Relaxed structures: P-3m1 SnS2(0001) on I4/m Ga2Te5(101)

7 cells of SnS2(0001) on 2 of Ga2Te5(101), with [1-100] along [1-1-1]; the film is strained by +4.6% and −0.6% in the plane and −1.5% along its normal. The learned potential PET-MAD placed the film on the substrate, for up to three pairs of terminations. DFT then relaxed up to 6 Å on each side of the interface, with the rest of the substrate held and the rest of the film rigid, and the same atoms of each slab alone.

The interface (20 Ga, 56 S, 28 Sn and 50 Te atoms), relaxed in r2SCAN+rVV10:
154
Lattice="6.6256 0 0 -3.0729 12.766 0 0 0 61.44" pbc="T T F"
Te 3.451 4.487 6.699
Te -1.399 10.87 6.699
Te -0.079 1.798 7.696
Te 1.697 8.181 7.696
Ga 2.31 2.756 8.137
Ga 4.086 9.14 8.137
Te -0.991 4.567 8.498
Te 0.785 10.95 8.498
Te 3.327 0.951 9.727
Te -1.522 7.334 9.727
Ga 0.714 0.62 9.955
Ga 2.491 7.003 9.955
Te 1.685 4.558 10.367
Te 3.462 10.941 10.367
Te -0.242 1.681 12.197
Te 1.534 8.064 12.197
Ga 0.72 5.58 12.613
Ga 2.496 11.963 12.613
Te 4.734 5.309 12.951
Te -0.115 11.692 12.951
Te 2.256 1.714 13.916
Te 4.033 8.097 13.916
Te 1.555 4.502 14.882
Te 3.331 10.885 14.882
Ga 5.569 4.231 15.22
Ga 0.72 10.614 15.22
Te 4.754 1.747 15.636
Te -0.095 8.13 15.636
Te 4.607 5.365 17.41
Te -0.242 11.748 17.41
Ga 3.793 2.881 17.826
Ga -1.057 9.264 17.826
Te 1.181 2.61 18.163
Te 2.958 8.993 18.163
Te 0.48 5.398 19.129
Te 2.256 11.781 19.129
Te 4.628 1.803 20.095
Te -0.222 8.186 20.095
Ga 2.016 1.532 20.432
Ga 3.793 7.915 20.432
Te 2.978 5.431 20.849
Te -1.871 11.814 20.849
Te 1.055 2.666 22.622
Te 2.831 9.049 22.622
Ga 0.24 0.182 23.038
Ga 2.016 6.565 23.038
Te -0.595 6.294 23.376
Te 1.181 12.677 23.376
Te 3.553 2.699 24.342
Te -1.296 9.082 24.342
Te 2.851 5.487 25.307
Te -1.998 11.87 25.307
Ga 0.24 5.216 25.645
Ga 2.016 11.599 25.645
Te -0.575 2.732 26.061
Te 1.201 9.115 26.061
Te 0.988 12.657 27.837
Te -0.758 6.258 27.872
Ga 5.108 3.8 28.313
Ga 0.257 10.197 28.298
Te 2.482 3.509 28.534
Te -2.364 9.843 28.474
Te -2.95 12.589 29.682
Te 1.944 6.279 29.785
Ga 3.479 1.691 30.107
Ga -1.329 8.074 30.092
Te 5.882 2.59 30.564
Te 1.041 9.044 30.578
Te -0.71 12.592 31.396
Te 4.14 6.355 31.527
S 2.672 12.742 34.323
S 2.475 1.845 34.365
S -0.828 3.634 34.383
S 2.497 5.421 34.399
S -0.725 7.261 34.38
S 2.597 9.087 34.35
S -0.674 10.876 34.364
Sn 0.24 1.8 35.794
Sn 0.313 5.434 35.846
Sn 3.66 7.268 35.795
Sn 0.388 9.082 35.835
Sn 3.726 10.906 35.784
Sn 0.459 12.74 35.769
Sn 3.587 3.615 35.855
S 4.672 1.764 37.246
S -1.846 9.085 37.244
S 1.527 10.931 37.229
S -1.753 12.732 37.205
S 1.358 3.597 37.281
S 4.72 5.453 37.261
S 1.469 7.269 37.264
S 2.452 1.776 40.221
S -0.827 3.6 40.221
S 2.52 5.424 40.221
S -0.758 7.247 40.221
S 2.589 9.071 40.221
S -0.69 10.895 40.221
S 2.657 12.719 40.221
Sn 0.233 1.778 41.659
Sn 3.58 3.601 41.659
Sn 0.302 5.425 41.659
Sn 3.649 7.249 41.659
Sn 0.371 9.073 41.659
Sn 3.718 10.896 41.659
Sn 0.439 12.72 41.659
S 4.64 1.779 43.099
S 1.362 3.603 43.099
S 4.709 5.426 43.099
S 1.43 7.25 43.099
S -1.848 9.074 43.099
S 1.499 10.897 43.099
S -1.78 12.721 43.099
S 2.452 1.776 46.061
S -0.827 3.6 46.061
S 2.52 5.424 46.061
S -0.758 7.247 46.061
S 2.589 9.071 46.061
S -0.69 10.895 46.061
S 2.657 12.719 46.061
Sn 0.233 1.778 47.499
Sn 3.58 3.601 47.499
Sn 0.302 5.425 47.499
Sn 3.649 7.249 47.499
Sn 0.371 9.073 47.499
Sn 3.718 10.896 47.499
Sn 0.439 12.72 47.499
S 4.64 1.779 48.938
S 1.362 3.603 48.938
S 4.709 5.426 48.938
S 1.43 7.25 48.938
S -1.848 9.074 48.938
S 1.499 10.897 48.938
S -1.78 12.721 48.938
S 2.452 1.771 51.898
S -0.827 3.595 51.898
S 2.521 5.419 51.898
S -0.758 7.242 51.898
S 2.589 9.066 51.898
S -0.689 10.89 51.898
S 2.658 12.713 51.898
Sn 0.236 1.772 53.337
Sn 3.583 3.596 53.337
Sn 0.304 5.42 53.337
Sn 3.651 7.244 53.337
Sn 0.373 9.067 53.337
Sn 3.72 10.891 53.337
Sn 0.442 12.715 53.337
S 4.641 1.773 54.776
S 1.363 3.596 54.776
S 4.71 5.42 54.776
S 1.431 7.244 54.776
S -1.847 9.067 54.776
S 1.5 10.891 54.776
S -1.779 12.715 54.776

The strained slab of P-3m1 SnS2(0001) alone (56 S and 28 Sn atoms), relaxed in r2SCAN+rVV10:
84
Lattice="6.6256 0 0 -3.0729 12.766 0 0 0 33.6" pbc="T T F"
S 2.447 1.772 6.603
S -0.831 3.6 6.605
S 2.515 5.421 6.604
S -0.763 7.247 6.604
S 2.584 9.069 6.605
S -0.694 10.893 6.602
S 2.652 12.717 6.602
Sn 0.231 1.775 8.041
Sn 3.578 3.598 8.041
Sn 0.3 5.424 8.041
Sn 3.646 7.246 8.041
Sn 0.369 9.071 8.041
Sn 3.715 10.893 8.041
Sn 0.437 12.716 8.041
S 4.639 1.773 9.48
S 1.36 3.599 9.479
S 4.706 5.422 9.481
S 1.43 7.248 9.483
S -1.849 9.07 9.48
S 1.498 10.893 9.482
S -1.78 12.717 9.481
S 2.449 1.759 12.443
S -0.83 3.583 12.443
S 2.517 5.407 12.443
S -0.761 7.23 12.443
S 2.586 9.054 12.443
S -0.692 10.878 12.443
S 2.655 12.701 12.443
Sn 0.231 1.76 13.882
Sn 3.578 3.584 13.882
Sn 0.299 5.408 13.882
Sn 3.646 7.232 13.882
Sn 0.368 9.055 13.882
Sn 3.715 10.879 13.882
Sn 0.436 12.703 13.882
S 4.638 1.762 15.321
S 1.359 3.585 15.321
S 4.706 5.409 15.321
S 1.428 7.233 15.321
S -1.851 9.056 15.321
S 1.496 10.88 15.321
S -1.782 12.704 15.321
S 2.449 1.759 18.283
S -0.83 3.583 18.283
S 2.517 5.407 18.283
S -0.761 7.23 18.283
S 2.586 9.054 18.283
S -0.692 10.878 18.283
S 2.655 12.701 18.283
Sn 0.231 1.76 19.722
Sn 3.578 3.584 19.722
Sn 0.299 5.408 19.722
Sn 3.646 7.232 19.722
Sn 0.368 9.055 19.722
Sn 3.715 10.879 19.722
Sn 0.436 12.703 19.722
S 4.638 1.762 21.161
S 1.359 3.585 21.161
S 4.706 5.409 21.161
S 1.428 7.233 21.161
S -1.851 9.056 21.161
S 1.496 10.88 21.161
S -1.782 12.704 21.161
S 2.449 1.754 24.12
S -0.829 3.578 24.12
S 2.518 5.401 24.12
S -0.761 7.225 24.12
S 2.586 9.049 24.12
S -0.692 10.872 24.12
S 2.655 12.696 24.12
Sn 0.233 1.755 25.559
Sn 3.58 3.579 25.559
Sn 0.302 5.402 25.559
Sn 3.649 7.226 25.559
Sn 0.37 9.05 25.559
Sn 3.717 10.874 25.559
Sn 0.439 12.697 25.559
S 4.638 1.755 26.998
S 1.36 3.579 26.998
S 4.707 5.403 26.998
S 1.428 7.226 26.998
S -1.85 9.05 26.998
S 1.497 10.874 26.998
S -1.782 12.697 26.998
